Relaxed structures from a DFT study of the reaction Si2H6* → 2 SiH3* on Mo(110) precovered with 5.3 Cl per nm²

They can include metastable forms and reference structures, such as a clean host or a free molecule. Learned potentials proposed many of the starting structures, and made any amorphous part.

A slab (Cl6Mo64), relaxed in rev-vdW-DF2 with the first 32 atoms held:
70
Lattice="10.9074 0 0 -3.6358 10.2836 0 0 0 22.5" pbc="T T F"
Mo 0 0 6
Mo 2.727 0 6
Mo 5.454 0 6
Mo 8.181 0 6
Mo -0.909 2.571 6
Mo 1.818 2.571 6
Mo 4.545 2.571 6
Mo 7.272 2.571 6
Mo -1.818 5.142 6
Mo 0.909 5.142 6
Mo 3.636 5.142 6
Mo 6.363 5.142 6
Mo -2.727 7.713 6
Mo 0 7.713 6
Mo 2.727 7.713 6
Mo 5.454 7.713 6
Mo 0.909 1.285 8.226
Mo 3.636 1.285 8.226
Mo 6.363 1.285 8.226
Mo 9.089 1.285 8.226
Mo 0 3.856 8.226
Mo 2.727 3.856 8.226
Mo 5.454 3.856 8.226
Mo 8.181 3.856 8.226
Mo -0.909 6.427 8.226
Mo 1.818 6.427 8.226
Mo 4.545 6.427 8.226
Mo 7.272 6.427 8.226
Mo -1.818 8.998 8.226
Mo 0.909 8.998 8.226
Mo 3.636 8.998 8.226
Mo 6.363 8.998 8.226
Mo -0.892 2.572 10.444
Mo 4.527 2.565 10.45
Mo 0.022 7.697 10.445
Mo 2.725 7.696 10.426
Mo 5.457 7.73 10.429
Mo 8.154 7.737 10.437
Mo 1.818 10.277 10.448
Mo 2.705 0.006 10.459
Mo 1.8 2.58 10.488
Mo 7.275 2.577 10.47
Mo -1.803 5.133 10.47
Mo 0.934 5.121 10.542
Mo 3.638 5.143 10.471
Mo 6.362 5.156 10.458
Mo 4.556 10.277 10.46
Mo 7.254 10.273 10.477
Mo -1.011 6.52 12.549
Mo 0.86 1.309 12.643
Mo 3.706 1.253 12.582
Mo 6.295 1.315 12.61
Mo 9.004 1.31 12.619
Mo 8.278 3.779 12.624
Mo 4.52 6.439 12.556
Mo 7.182 6.434 12.633
Mo -1.708 8.95 12.587
Mo 0.949 8.993 12.593
Mo 3.608 9.031 12.573
Mo 2.896 3.816 12.709
Mo 5.504 3.834 12.657
Mo -0.014 3.855 12.745
Mo 1.775 6.488 12.745
Mo 6.39 8.947 12.718
Cl 4.869 9.929 14.548
Cl 1.413 2.835 14.582
Cl 7.014 4.727 14.555
Cl 0.051 5.739 14.573
Cl 3.311 5.693 14.59
Cl -2.838 9.744 14.566
